Relaxed structures from a DFT study of these cases:
- HfCl4 adsorbed on a full inhibitor layer of acetylacetone (enol) (bound by Hacac → C5H7O2* + ½ H2; 2.7 per nm²), less one molecule per cell, on bare W(110)
- the reaction [C5H7O2]* + HfCl4 → Cl* + [C5H7O2]HfCl3* at a full inhibitor layer of acetylacetone (enol) (bound by Hacac → C5H7O2* + ½ H2; 2.7 per nm²) on bare W(110)
- the reaction HfCl4 → HfCl3* + Cl* at a full inhibitor layer of acetylacetone (enol) (bound by Hacac → C5H7O2* + ½ H2; 2.7 per nm²), less one molecule per cell, on bare W(110)
- the reaction HfCl4 → HfCl3* + Cl* at a full inhibitor layer of acetylacetone (enol) (bound by Hacac → C5H7O2* + ½ H2; 2.7 per nm²) on bare W(110)
- HfCl4 adsorbed on a full inhibitor layer of acetylacetone (enol) (bound by Hacac → C5H7O2* + ½ H2; 2.7 per nm²) on bare W(110)

They can include metastable forms and reference structures, such as a clean host or a free molecule. Learned potentials proposed many of the starting structures, and made any amorphous part.

A slab (C20Cl4H28HfO8W84), relaxed in r2SCAN+rVV10 with the first 42 atoms held:
145
Lattice="12.9382 0 0 -5.9863 11.47 0 0 0 27.5" pbc="T T F"
W 3.862 0.273 6
W 11.586 0.819 6
W 6.373 1.365 6
W 1.159 1.912 6
W 8.883 2.458 6
W 3.669 3.004 6
W -1.545 3.55 6
W 6.179 4.096 6
W 0.965 4.643 6
W 8.69 5.189 6
W 3.476 5.735 6
W -1.738 6.281 6
W 5.986 6.827 6
W 0.772 7.374 6
W 8.497 7.92 6
W 3.283 8.466 6
W -1.931 9.012 6
W 5.793 9.558 6
W 0.579 10.104 6
W -4.635 10.651 6
W 3.09 11.197 6
W 0 0 8.235
W 7.724 0.546 8.235
W 2.51 1.092 8.235
W 10.235 1.639 8.235
W 5.021 2.185 8.235
W -0.193 2.731 8.235
W 7.531 3.277 8.235
W 2.317 3.823 8.235
W 10.042 4.37 8.235
W 4.828 4.916 8.235
W -0.386 5.462 8.235
W 7.338 6.008 8.235
W 2.124 6.554 8.235
W -3.09 7.101 8.235
W 4.635 7.647 8.235
W -0.579 8.193 8.235
W 7.145 8.739 8.235
W 1.931 9.285 8.235
W -3.283 9.832 8.235
W 4.441 10.378 8.235
W -0.772 10.924 8.235
W 8.669 5.19 10.445
W 0.754 7.374 10.432
W -1.92 8.997 10.45
W 5.781 9.562 10.44
W 3.84 0.277 10.465
W 11.598 0.826 10.451
W 6.367 1.347 10.514
W 1.152 1.894 10.501
W 8.862 2.457 10.464
W 3.654 3.008 10.468
W -1.541 3.531 10.497
W 6.163 4.064 10.49
W 0.945 4.642 10.465
W 3.475 5.715 10.51
W -1.753 6.258 10.464
W 5.981 6.821 10.467
W 8.516 7.924 10.492
W 3.267 8.443 10.459
W 0.598 10.115 10.483
W -4.638 10.631 10.519
W 3.102 11.187 10.451
W 4.437 10.298 12.532
W 2.518 1.032 12.621
W 7.561 3.256 12.631
W -0.386 5.467 12.626
W 7.357 5.964 12.59
W 2.065 6.569 12.644
W -0.572 8.146 12.562
W 7.863 0.512 12.703
W 10.21 1.597 12.655
W -0.133 2.774 12.73
W 2.268 3.785 12.716
W 9.982 4.362 12.676
W 4.914 4.953 12.713
W -3.095 7.091 12.681
W 4.669 7.618 12.68
W 7.05 8.695 12.659
W 1.892 9.278 12.676
W -3.16 9.788 12.729
W -0.811 10.887 12.651
W 4.978 2.105 12.797
W 6.905 11.386 12.826
O 11.987 1.487 14.144
O 4.118 3.723 14.148
O 7.516 1.904 14.249
O -0.621 4.193 14.286
O 4.542 6.382 14.342
O -3.544 8.426 14.315
O 1.489 10.651 14.315
O -3.607 11.173 14.272
C 2.361 5.314 14.615
C 3.162 6.553 14.631
C 8.011 8.431 14.648
C 5.512 0.583 14.749
C 10.689 1.632 14.733
C 6.161 1.904 14.676
C 10.231 3.006 14.747
C -1.992 4.274 14.69
C 0.107 10.714 14.659
C 2.84 3.93 14.768
C 7.409 9.747 14.792
C -4.948 11.09 14.753
H 1.424 5.421 15.159
H 4.596 0.584 15.336
H 9.274 3.086 15.254
H 7.902 6.374 15.278
H -0.023 8.695 15.375
H 6.494 9.709 15.376
H 4.624 11.117 15.511
H 6.311 3.83 15.613
H -1.785 6.217 15.58
C 7.631 7.373 15.647
H 3.425 8.454 15.6
C -0.287 9.707 15.703
C 10.327 0.663 15.808
H 0.887 1.506 15.773
C -2.149 5.22 15.848
H 6.554 7.38 15.819
C 2.978 7.477 15.805
H 9.244 0.674 15.936
C 6.065 2.799 15.878
H -1.364 9.735 15.871
C 0.861 0.443 15.995
H 2.95 2.213 16.049
H 1.918 7.625 16.012
C 2.676 3.267 16.092
H 9.74 5.302 16.13
H 5.081 2.776 16.331
H 1.632 3.341 16.4
H -0.09 0.218 16.472
H 6.806 2.435 16.611
H 8.153 7.531 16.601
H 1.661 0.203 16.705
H -1.587 4.857 16.718
H 3.455 7.05 16.697
H 0.231 9.91 16.65
H 10.796 0.905 16.77
H 3.284 3.77 16.855
Cl 5.776 5.291 18.174
Cl 8.921 3.086 18.373
Cl 5.451 1.589 19.195
Hf 6.788 3.474 19.178
Cl 7.058 4.061 21.381

A slab (C20Cl4H28HfO8W84), relaxed in r2SCAN+rVV10 with the first 42 atoms held:
145
Lattice="12.9382 0 0 -5.9863 11.47 0 0 0 27.5" pbc="T T F"
W 3.862 0.273 6
W 11.586 0.819 6
W 6.373 1.365 6
W 1.159 1.912 6
W 8.883 2.458 6
W 3.669 3.004 6
W -1.545 3.55 6
W 6.179 4.096 6
W 0.965 4.643 6
W 8.69 5.189 6
W 3.476 5.735 6
W -1.738 6.281 6
W 5.986 6.827 6
W 0.772 7.374 6
W 8.497 7.92 6
W 3.283 8.466 6
W -1.931 9.012 6
W 5.793 9.558 6
W 0.579 10.104 6
W -4.635 10.651 6
W 3.09 11.197 6
W 0 0 8.235
W 7.724 0.546 8.235
W 2.51 1.092 8.235
W 10.235 1.639 8.235
W 5.021 2.185 8.235
W -0.193 2.731 8.235
W 7.531 3.277 8.235
W 2.317 3.823 8.235
W 10.042 4.37 8.235
W 4.828 4.916 8.235
W -0.386 5.462 8.235
W 7.338 6.008 8.235
W 2.124 6.554 8.235
W -3.09 7.101 8.235
W 4.635 7.647 8.235
W -0.579 8.193 8.235
W 7.145 8.739 8.235
W 1.931 9.285 8.235
W -3.283 9.832 8.235
W 4.441 10.378 8.235
W -0.772 10.924 8.235
W 8.669 5.19 10.445
W 0.753 7.373 10.432
W -1.919 8.997 10.449
W 5.78 9.562 10.438
W 3.841 0.278 10.465
W 11.599 0.827 10.45
W 6.369 1.348 10.515
W 1.153 1.894 10.501
W 8.861 2.458 10.465
W 3.655 3.007 10.47
W -1.541 3.531 10.497
W 6.162 4.064 10.491
W 0.945 4.642 10.465
W 3.475 5.715 10.51
W -1.753 6.258 10.465
W 5.98 6.821 10.466
W 8.517 7.924 10.491
W 3.267 8.443 10.457
W 0.599 10.115 10.483
W -4.637 10.632 10.518
W 3.103 11.187 10.45
W 4.437 10.297 12.531
W 2.522 1.032 12.623
W 7.559 3.256 12.636
W -0.386 5.466 12.627
W 7.356 5.965 12.586
W 2.067 6.568 12.641
W -0.571 8.145 12.562
W -0.809 10.888 12.647
W 7.864 0.512 12.704
W 10.211 1.597 12.655
W -0.133 2.775 12.73
W 2.269 3.783 12.717
W 9.981 4.364 12.675
W 4.916 4.953 12.715
W -3.096 7.093 12.681
W 4.669 7.617 12.679
W 7.051 8.699 12.653
W 1.894 9.278 12.675
W -3.159 9.787 12.728
W 4.983 2.107 12.807
W 6.909 11.388 12.822
O 11.99 1.486 14.143
O 7.517 1.9 14.249
O 4.129 3.725 14.155
O -0.619 4.194 14.29
O 4.546 6.388 14.348
O -3.542 8.429 14.321
O 1.489 10.647 14.315
O -3.584 11.177 14.279
C 2.365 5.314 14.612
C 3.164 6.556 14.627
C 8.011 8.445 14.636
C 5.512 0.578 14.742
C 10.691 1.63 14.73
C 6.164 1.899 14.692
C 10.231 3.005 14.743
C -1.991 4.273 14.689
C 0.107 10.707 14.652
C -4.931 11.104 14.742
C 2.849 3.931 14.769
C 7.411 9.767 14.771
H 9.273 3.083 15.249
H 1.428 5.419 15.156
H 4.595 0.576 15.327
H 7.898 6.39 15.282
H -0.031 8.686 15.365
H 6.499 9.735 15.358
H 4.632 11.117 15.514
H -1.796 6.215 15.586
C 7.605 7.391 15.627
H 3.424 8.455 15.602
H 6.316 3.799 15.683
C -0.291 9.699 15.695
C 10.331 0.663 15.807
H 0.904 1.517 15.77
C -2.154 5.215 15.85
H 6.521 7.389 15.751
C 2.966 7.481 15.797
H 9.247 0.667 15.932
C 6.088 2.757 15.925
H -1.369 9.73 15.861
C 0.869 0.453 15.987
H 1.904 7.636 15.986
H 2.96 2.221 16.055
C 2.686 3.275 16.095
H 9.734 5.29 16.131
H 5.11 2.718 16.392
H 1.644 3.352 16.406
H -0.088 0.231 16.452
H 8.103 7.56 16.596
H 0.228 9.898 16.642
H 1.66 0.204 16.704
H 6.828 2.396 16.651
H -1.588 4.854 16.718
H 3.424 7.05 16.697
H 10.798 0.905 16.769
H 3.3 3.779 16.852
Cl 5.497 9.342 18.029
Cl 5.793 5.529 18.082
Hf 6.355 7.503 19.13
Cl 8.632 7.684 19.44
Cl 5.383 7.459 21.212

A slab (C20H28O8W84), relaxed in r2SCAN+rVV10 with the first 42 atoms held:
140
Lattice="12.9382 0 0 -5.9863 11.47 0 0 0 25" pbc="T T F"
W 3.862 0.273 6
W 11.586 0.819 6
W 6.373 1.365 6
W 1.159 1.912 6
W 8.883 2.458 6
W 3.669 3.004 6
W -1.545 3.55 6
W 6.179 4.096 6
W 0.965 4.643 6
W 8.69 5.189 6
W 3.476 5.735 6
W -1.738 6.281 6
W 5.986 6.827 6
W 0.772 7.374 6
W 8.497 7.92 6
W 3.283 8.466 6
W -1.931 9.012 6
W 5.793 9.558 6
W 0.579 10.104 6
W -4.635 10.651 6
W 3.09 11.197 6
W 0 0 8.235
W 7.724 0.546 8.235
W 2.51 1.092 8.235
W 10.235 1.639 8.235
W 5.021 2.185 8.235
W -0.193 2.731 8.235
W 7.531 3.277 8.235
W 2.317 3.823 8.235
W 10.042 4.37 8.235
W 4.828 4.916 8.235
W -0.386 5.462 8.235
W 7.338 6.008 8.235
W 2.124 6.554 8.235
W -3.09 7.101 8.235
W 4.635 7.647 8.235
W -0.579 8.193 8.235
W 7.145 8.739 8.235
W 1.931 9.285 8.235
W -3.283 9.832 8.235
W 4.441 10.378 8.235
W -0.772 10.924 8.235
W 8.669 5.189 10.445
W 0.753 7.373 10.431
W -1.921 8.997 10.449
W 5.781 9.562 10.439
W 3.84 0.278 10.466
W 11.599 0.826 10.451
W 6.367 1.347 10.516
W 1.152 1.893 10.501
W 8.861 2.456 10.464
W 3.655 3.007 10.47
W -1.541 3.53 10.497
W 6.162 4.063 10.492
W 0.945 4.642 10.465
W 3.475 5.714 10.51
W -1.753 6.258 10.464
W 5.98 6.82 10.467
W 8.516 7.923 10.491
W 3.268 8.443 10.458
W 0.598 10.115 10.483
W -4.638 10.631 10.519
W 3.102 11.187 10.45
W 4.439 10.299 12.531
W 2.519 1.034 12.622
W 7.558 3.256 12.633
W -0.386 5.467 12.625
W 7.356 5.965 12.589
W 2.064 6.569 12.643
W -0.572 8.145 12.562
W -0.811 10.887 12.648
W 7.863 0.512 12.706
W 10.209 1.599 12.655
W -0.133 2.774 12.73
W 2.267 3.785 12.715
W 9.98 4.363 12.676
W 4.915 4.952 12.715
W -3.096 7.092 12.68
W 4.67 7.619 12.677
W 7.051 8.693 12.657
W 1.893 9.278 12.674
W -3.161 9.789 12.728
W 4.979 2.105 12.81
W 6.907 11.384 12.828
O 11.993 1.487 14.146
O 7.504 1.901 14.247
O 4.125 3.725 14.155
O -0.622 4.194 14.285
O 4.538 6.386 14.34
O -3.54 8.426 14.315
O 1.492 10.646 14.316
O -3.602 11.172 14.274
C 2.361 5.312 14.616
C 3.157 6.555 14.627
C 8.015 8.431 14.647
C 5.509 0.57 14.746
C 10.693 1.629 14.729
C 6.153 1.895 14.696
C 10.23 3.003 14.739
C -1.993 4.273 14.687
C 0.109 10.703 14.652
C 2.845 3.93 14.767
C 7.412 9.745 14.792
C -4.946 11.089 14.751
H 9.271 3.081 15.244
H 1.423 5.416 15.159
H 4.59 0.563 15.328
H 7.917 6.374 15.276
H -0.023 8.679 15.358
H 6.498 9.706 15.377
H 4.635 11.119 15.52
H -1.792 6.212 15.589
C 7.638 7.37 15.645
H 3.409 8.459 15.592
H 6.288 3.791 15.707
C -0.287 9.689 15.691
C 10.33 0.665 15.809
H 0.883 1.502 15.779
H 6.561 7.371 15.814
C 2.97 7.479 15.801
H 9.246 0.668 15.928
C 6.075 2.743 15.937
C -2.15 5.212 15.851
H -1.365 9.716 15.856
C 0.861 0.439 15.996
H 2.944 2.206 16.033
H 1.91 7.62 16.01
C 2.673 3.26 16.085
H 9.74 5.288 16.138
H 5.1 2.684 16.408
H 1.629 3.336 16.389
H -0.089 0.208 16.471
H 8.158 7.533 16.599
H 0.23 9.886 16.64
H 1.663 0.198 16.705
H 6.823 2.381 16.653
H -1.58 4.846 16.715
H 3.452 7.059 16.692
H 10.793 0.915 16.771
H 3.283 3.753 16.852

A slab (C20Cl4H28HfO8W84), relaxed in r2SCAN+rVV10 with the first 42 atoms held:
145
Lattice="12.9382 0 0 -5.9863 11.47 0 0 0 27.5" pbc="T T F"
W 3.862 0.273 6
W 11.586 0.819 6
W 6.373 1.365 6
W 1.159 1.912 6
W 8.883 2.458 6
W 3.669 3.004 6
W -1.545 3.55 6
W 6.179 4.096 6
W 0.965 4.643 6
W 8.69 5.189 6
W 3.476 5.735 6
W -1.738 6.281 6
W 5.986 6.827 6
W 0.772 7.374 6
W 8.497 7.92 6
W 3.283 8.466 6
W -1.931 9.012 6
W 5.793 9.558 6
W 0.579 10.104 6
W -4.635 10.651 6
W 3.09 11.197 6
W 0 0 8.235
W 7.724 0.546 8.235
W 2.51 1.092 8.235
W 10.235 1.639 8.235
W 5.021 2.185 8.235
W -0.193 2.731 8.235
W 7.531 3.277 8.235
W 2.317 3.823 8.235
W 10.042 4.37 8.235
W 4.828 4.916 8.235
W -0.386 5.462 8.235
W 7.338 6.008 8.235
W 2.124 6.554 8.235
W -3.09 7.101 8.235
W 4.635 7.647 8.235
W -0.579 8.193 8.235
W 7.145 8.739 8.235
W 1.931 9.285 8.235
W -3.283 9.832 8.235
W 4.441 10.378 8.235
W -0.772 10.924 8.235
W 8.664 5.182 10.448
W -1.758 6.268 10.448
W 3.107 11.188 10.445
W 3.85 0.277 10.478
W 11.599 0.819 10.453
W 6.366 1.34 10.491
W 1.153 1.894 10.494
W 8.859 2.459 10.474
W 3.652 3.015 10.462
W -1.543 3.534 10.489
W 6.17 4.067 10.468
W 0.945 4.657 10.46
W 3.476 5.723 10.509
W 5.98 6.827 10.466
W 0.749 7.368 10.451
W 8.518 7.926 10.488
W 3.261 8.447 10.477
W -1.923 9.023 10.46
W 5.784 9.561 10.452
W 0.582 10.107 10.482
W -4.635 10.634 10.525
W 7.797 0.481 12.639
W 2.484 1.046 12.598
W 10.233 1.608 12.649
W 4.917 4.911 12.645
W -0.417 5.418 12.628
W 7.373 5.953 12.571
W -0.591 8.121 12.569
W 1.957 9.333 12.627
W 4.417 10.291 12.572
W 5.005 2.127 12.723
W -0.127 2.777 12.708
W 7.531 3.225 12.686
W 2.266 3.814 12.708
W 9.994 4.375 12.658
W 2.116 6.529 12.747
W -3.086 7.099 12.667
W 4.663 7.602 12.716
W 7.07 8.675 12.662
W -3.157 9.798 12.73
W -0.73 10.94 12.806
W 6.868 11.383 12.841
O 11.984 1.521 14.12
O 4.176 3.647 14.11
O -3.819 11.178 14.187
O 7.657 1.784 14.296
O -0.509 4.202 14.331
O 4.79 6.245 14.313
O -3.519 8.414 14.319
Cl 0.908 8.073 14.514
C 2.524 5.269 14.649
C 5.354 1.022 14.72
C 10.696 1.705 14.723
C 6.35 2.1 14.67
C 10.281 3.097 14.721
C 2.906 3.849 14.74
C -1.881 4.325 14.681
C 3.441 6.437 14.673
C 8.051 8.365 14.686
C -5.109 11.001 14.794
C 7.384 9.616 14.873
C -0.342 11.046 14.986
H 4.462 1.347 15.249
H 9.339 3.212 15.248
H 8.005 6.269 15.188
H 1.639 5.438 15.26
H 6.458 9.515 15.433
H 6.896 4.019 15.499
H -1.676 6.286 15.551
C 7.714 7.237 15.621
H -2.404 10.648 15.569
H 4.613 11.222 15.567
H 3.733 8.317 15.695
O 0.915 10.858 15.667
C 10.332 0.781 15.825
H 0.73 1.409 15.845
C 6.384 3.099 15.801
C -2.049 5.294 15.82
H 6.642 7.208 15.815
H 9.248 0.816 15.943
C 3.428 7.291 15.917
H -1.302 9.317 15.881
C -1.393 10.403 15.878
H 2.849 2.078 15.967
C 2.696 3.153 16.042
C 0.747 0.342 16.051
H 5.392 3.364 16.148
H 9.839 5.386 16.094
H 1.665 3.321 16.356
H 2.461 7.304 16.414
H 12.765 0.078 16.567
H 6.933 2.649 16.636
H 4.154 6.867 16.62
H 8.252 7.353 16.571
H 1.58 0.119 16.727
H -1.494 4.938 16.697
H 10.796 1.046 16.782
H 3.352 3.555 16.823
H -1.301 10.783 16.917
Hf 1.164 10.271 17.466
Cl 3.417 10.04 18.008
Cl 0.198 8.229 18.083
Cl 6.374 0.515 18.84

A slab (C20H28O8W84), relaxed in r2SCAN+rVV10 with the first 42 atoms held:
140
Lattice="12.9382 0 0 -5.9863 11.47 0 0 0 25" pbc="T T F"
W 3.862 0.273 6
W 11.586 0.819 6
W 6.373 1.365 6
W 1.159 1.912 6
W 8.883 2.458 6
W 3.669 3.004 6
W -1.545 3.55 6
W 6.179 4.096 6
W 0.965 4.643 6
W 8.69 5.189 6
W 3.476 5.735 6
W -1.738 6.281 6
W 5.986 6.827 6
W 0.772 7.374 6
W 8.497 7.92 6
W 3.283 8.466 6
W -1.931 9.012 6
W 5.793 9.558 6
W 0.579 10.104 6
W -4.635 10.651 6
W 3.09 11.197 6
W 0 0 8.235
W 7.724 0.546 8.235
W 2.51 1.092 8.235
W 10.235 1.639 8.235
W 5.021 2.185 8.235
W -0.193 2.731 8.235
W 7.531 3.277 8.235
W 2.317 3.823 8.235
W 10.042 4.37 8.235
W 4.828 4.916 8.235
W -0.386 5.462 8.235
W 7.338 6.008 8.235
W 2.124 6.554 8.235
W -3.09 7.101 8.235
W 4.635 7.647 8.235
W -0.579 8.193 8.235
W 7.145 8.739 8.235
W 1.931 9.285 8.235
W -3.283 9.832 8.235
W 4.441 10.378 8.235
W -0.772 10.924 8.235
W 8.668 5.19 10.445
W 0.754 7.374 10.432
W -1.92 8.997 10.449
W 5.782 9.562 10.439
W 3.103 11.187 10.45
W 3.841 0.278 10.465
W 11.599 0.826 10.451
W 6.368 1.347 10.515
W 1.152 1.893 10.501
W 8.86 2.457 10.465
W 3.654 3.008 10.47
W -1.541 3.531 10.497
W 6.162 4.063 10.492
W 0.945 4.643 10.464
W 3.475 5.715 10.51
W -1.753 6.258 10.464
W 5.98 6.82 10.467
W 8.516 7.924 10.491
W 3.268 8.443 10.458
W 0.599 10.115 10.482
W -4.637 10.632 10.519
W 4.439 10.3 12.531
W 2.52 1.033 12.622
W 7.557 3.256 12.635
W -0.387 5.467 12.625
W 7.356 5.964 12.589
W 2.063 6.569 12.644
W -0.572 8.147 12.562
W -0.81 10.889 12.646
W 7.863 0.514 12.705
W 10.208 1.598 12.654
W -0.135 2.775 12.729
W 2.267 3.784 12.715
W 9.981 4.363 12.675
W 4.914 4.952 12.716
W -3.095 7.092 12.679
W 4.671 7.62 12.676
W 7.051 8.695 12.657
W 1.894 9.279 12.675
W -3.16 9.788 12.728
W 4.981 2.108 12.809
W 6.907 11.386 12.826
O 11.996 1.488 14.147
O 4.125 3.724 14.157
O 7.513 1.902 14.251
O -0.62 4.195 14.286
O 4.531 6.387 14.341
O -3.541 8.426 14.315
O 1.493 10.648 14.318
O -3.6 11.172 14.275
C 2.357 5.307 14.617
C 3.15 6.55 14.631
C 8.015 8.431 14.646
C 5.513 0.574 14.746
C 10.696 1.63 14.729
C 6.159 1.899 14.694
C 10.233 3.004 14.741
C -1.991 4.273 14.687
C 0.111 10.707 14.653
C -4.944 11.09 14.75
C 2.843 3.925 14.767
C 7.412 9.746 14.789
H 9.274 3.081 15.246
H 1.418 5.408 15.158
H 4.595 0.569 15.331
H 7.914 6.375 15.274
H -0.022 8.682 15.357
H 6.499 9.708 15.375
H 4.636 11.118 15.515
H -1.794 6.213 15.586
C 7.638 7.371 15.646
H 3.4 8.454 15.596
H 6.295 3.797 15.702
C -0.286 9.693 15.69
C 10.331 0.663 15.806
H 0.882 1.503 15.777
C -2.15 5.213 15.849
H 6.561 7.374 15.818
C 2.962 7.473 15.805
H 9.247 0.667 15.924
C 6.08 2.75 15.934
H -1.364 9.719 15.855
C 0.862 0.44 15.995
H 2.947 2.203 16.036
H 1.902 7.613 16.015
C 2.675 3.257 16.087
H 9.739 5.288 16.135
H 5.103 2.693 16.403
H 1.631 3.331 16.393
H -0.088 0.208 16.471
H 8.161 7.532 16.598
H 0.231 9.888 16.639
H 1.663 0.2 16.704
H 6.825 2.387 16.652
H -1.58 4.85 16.714
H 3.446 7.053 16.696
H 10.793 0.91 16.769
H 3.285 3.751 16.852

A slab (C20Cl4H28HfO8W84), relaxed in r2SCAN+rVV10 with the first 42 atoms held:
145
Lattice="12.9382 0 0 -5.9863 11.47 0 0 0 27.5" pbc="T T F"
W 3.862 0.273 6
W 11.586 0.819 6
W 6.373 1.365 6
W 1.159 1.912 6
W 8.883 2.458 6
W 3.669 3.004 6
W -1.545 3.55 6
W 6.179 4.096 6
W 0.965 4.643 6
W 8.69 5.189 6
W 3.476 5.735 6
W -1.738 6.281 6
W 5.986 6.827 6
W 0.772 7.374 6
W 8.497 7.92 6
W 3.283 8.466 6
W -1.931 9.012 6
W 5.793 9.558 6
W 0.579 10.104 6
W -4.635 10.651 6
W 3.09 11.197 6
W 0 0 8.235
W 7.724 0.546 8.235
W 2.51 1.092 8.235
W 10.235 1.639 8.235
W 5.021 2.185 8.235
W -0.193 2.731 8.235
W 7.531 3.277 8.235
W 2.317 3.823 8.235
W 10.042 4.37 8.235
W 4.828 4.916 8.235
W -0.386 5.462 8.235
W 7.338 6.008 8.235
W 2.124 6.554 8.235
W -3.09 7.101 8.235
W 4.635 7.647 8.235
W -0.579 8.193 8.235
W 7.145 8.739 8.235
W 1.931 9.285 8.235
W -3.283 9.832 8.235
W 4.441 10.378 8.235
W -0.772 10.924 8.235
W 11.601 0.835 10.442
W 0.751 7.37 10.439
W -1.919 9.001 10.443
W 3.106 11.178 10.445
W 3.843 0.286 10.459
W 6.364 1.353 10.508
W 1.16 1.906 10.488
W 8.855 2.466 10.456
W 3.652 3.001 10.483
W -1.539 3.547 10.51
W 6.159 4.075 10.481
W 0.944 4.633 10.475
W 8.67 5.195 10.451
W 3.475 5.709 10.511
W -1.754 6.266 10.5
W 5.987 6.841 10.483
W 8.497 7.921 10.463
W 3.274 8.443 10.459
W 5.792 9.563 10.46
W 0.597 10.114 10.479
W -4.639 10.629 10.48
W 4.427 10.278 12.545
W 10.198 1.581 12.599
W 7.538 3.267 12.634
W 7.386 5.971 12.591
W 2.068 6.564 12.616
W -3.09 7.082 12.64
W -0.553 8.233 12.573
W -3.248 9.783 12.607
W 7.852 0.508 12.675
W 2.513 0.997 12.658
W -0.146 2.759 12.735
W 2.276 3.741 12.74
W 9.981 4.315 12.728
W 4.914 4.975 12.716
W -0.391 5.421 12.726
W 4.688 7.645 12.663
W 1.896 9.271 12.68
W -0.803 10.908 12.659
W 6.949 11.413 12.729
W 4.984 2.133 12.785
W 7.147 8.706 12.81
O 12.062 1.395 14.138
O 4.108 3.749 14.142
O 7.581 1.917 14.236
O 4.466 6.406 14.323
O 1.499 10.701 14.304
O -3.421 11.024 14.322
O -0.588 4.066 14.351
Cl -1.382 7.135 14.549
C 10.229 2.842 14.609
C 2.309 5.318 14.59
C 3.087 6.568 14.616
C 5.517 0.688 14.659
C 10.729 1.474 14.65
C 6.233 1.978 14.655
C -1.971 4.107 14.74
C 7.229 10.181 14.694
C 0.122 10.792 14.661
C -4.733 11.254 14.723
C 2.842 3.954 14.8
C 7.435 8.707 14.972
H 9.28 2.898 15.134
H 1.379 5.397 15.151
H 6.325 10.51 15.197
H 4.625 0.702 15.283
H 1.277 1.792 15.492
H 5.349 8.501 15.488
H 4.469 10.968 15.48
O -4.266 8.437 15.645
H 3.166 8.508 15.569
H 6.43 3.871 15.661
H 0.16 8.949 15.749
C 10.349 0.551 15.762
C 1.171 0.772 15.85
C 2.856 7.482 15.789
C 6.171 2.833 15.891
H 6.313 7.087 15.876
C 6.321 8.177 15.853
C -0.212 9.965 15.863
H 9.29 0.704 15.977
H 1.795 7.499 16.039
H -1.293 9.919 15.997
C -2.134 4.68 16.129
C 2.814 3.46 16.21
H 3.159 2.432 16.294
H 9.779 5.028 16.274
H -1.45 5.497 16.331
H 0.228 0.692 16.384
H 5.193 2.815 16.356
H 1.976 0.548 16.557
H 6.901 2.448 16.613
H 1.798 3.516 16.602
H 10.923 0.734 16.678
H 3.413 7.127 16.665
H 3.451 4.1 16.833
H 0.236 10.402 16.764
H -1.94 3.899 16.875
H 6.417 8.568 16.884
Hf -3.971 8.024 17.48
Cl -1.711 7.827 18.006
Cl 7.908 6.06 18.169
Cl -4.751 9.828 18.727

A slab (C15Cl4H21HfO6W84), relaxed in r2SCAN+rVV10 with the first 42 atoms held:
131
Lattice="12.9382 0 0 -5.9863 11.47 0 0 0 25" pbc="T T F"
W 3.862 0.273 6
W 11.586 0.819 6
W 6.373 1.365 6
W 1.159 1.912 6
W 8.883 2.458 6
W 3.669 3.004 6
W -1.545 3.55 6
W 6.179 4.096 6
W 0.965 4.643 6
W 8.69 5.189 6
W 3.476 5.735 6
W -1.738 6.281 6
W 5.986 6.827 6
W 0.772 7.374 6
W 8.497 7.92 6
W 3.283 8.466 6
W -1.931 9.012 6
W 5.793 9.558 6
W 0.579 10.104 6
W -4.635 10.651 6
W 3.09 11.197 6
W 0 0 8.235
W 7.724 0.546 8.235
W 2.51 1.092 8.235
W 10.235 1.639 8.235
W 5.021 2.185 8.235
W -0.193 2.731 8.235
W 7.531 3.277 8.235
W 2.317 3.823 8.235
W 10.042 4.37 8.235
W 4.828 4.916 8.235
W -0.386 5.462 8.235
W 7.338 6.008 8.235
W 2.124 6.554 8.235
W -3.09 7.101 8.235
W 4.635 7.647 8.235
W -0.579 8.193 8.235
W 7.145 8.739 8.235
W 1.931 9.285 8.235
W -3.283 9.832 8.235
W 4.441 10.378 8.235
W -0.772 10.924 8.235
W 8.674 5.202 10.441
W 0.768 7.364 10.449
W -1.92 8.985 10.447
W 3.846 0.28 10.462
W 11.593 0.828 10.462
W 6.373 1.348 10.495
W 1.153 1.889 10.515
W 8.869 2.467 10.455
W 3.663 2.996 10.46
W -1.532 3.53 10.517
W 6.172 4.075 10.471
W 0.97 4.633 10.49
W 3.473 5.726 10.474
W -1.757 6.251 10.469
W 5.988 6.82 10.467
W 8.503 7.925 10.501
W 3.275 8.437 10.459
W 5.78 9.563 10.454
W 0.602 10.108 10.469
W -4.64 10.63 10.518
W 3.098 11.192 10.452
W -0.598 8.138 12.542
W 4.419 10.335 12.532
W 2.553 1.083 12.62
W 7.532 3.337 12.595
W 4.858 4.927 12.637
W -0.371 5.453 12.644
W 7.301 6.007 12.649
W -0.832 10.854 12.641
W 7.819 0.554 12.709
W 10.168 1.614 12.674
W -0.131 2.77 12.739
W 2.39 3.785 12.743
W 9.959 4.375 12.698
W 2.045 6.557 12.657
W -3.121 7.091 12.677
W 4.595 7.63 12.733
W 7.048 8.714 12.669
W 1.884 9.289 12.652
W -3.174 9.81 12.708
W 5.017 2.123 12.791
W 6.902 11.391 12.852
O 7.104 1.936 14.094
O 11.999 1.493 14.166
O -0.708 4.176 14.248
O 1.304 10.662 14.23
O -3.584 11.191 14.242
O -3.517 8.465 14.286
C 5.281 0.499 14.724
C 10.696 1.608 14.743
C 10.184 2.964 14.746
C -2.066 4.255 14.705
C 8.048 8.459 14.66
C -0.055 10.669 14.679
C -4.915 11.124 14.746
C 5.825 1.862 14.78
C 7.423 9.782 14.767
Hf 3.702 5.718 15.067
Cl 1.494 6.755 15.149
H 4.331 0.433 15.25
Cl 4.427 8.175 15.183
H 9.228 3.015 15.263
Cl 2.377 3.629 15.313
H 8.022 6.435 15.398
H -0.124 8.649 15.418
H 6.531 9.737 15.385
H 4.673 11.095 15.546
H -1.847 6.17 15.65
C 7.784 7.449 15.741
C -0.369 9.662 15.74
C 10.36 0.639 15.828
H 1.098 1.52 15.832
C -2.174 5.157 15.9
C 0.951 0.457 16.01
H 9.279 0.629 15.972
H 6.295 3.562 15.972
H -1.436 9.694 15.964
C 5.895 2.556 16.095
H 6.745 7.463 16.061
H 9.731 5.203 16.244
H -0.024 0.314 16.468
H 4.903 2.641 16.536
H 8.423 7.667 16.606
H 1.712 0.114 16.721
H -1.549 4.779 16.718
H 0.196 9.872 16.657
H 10.834 0.902 16.78
H 6.534 1.997 16.79
Cl 4.854 5.504 17.151
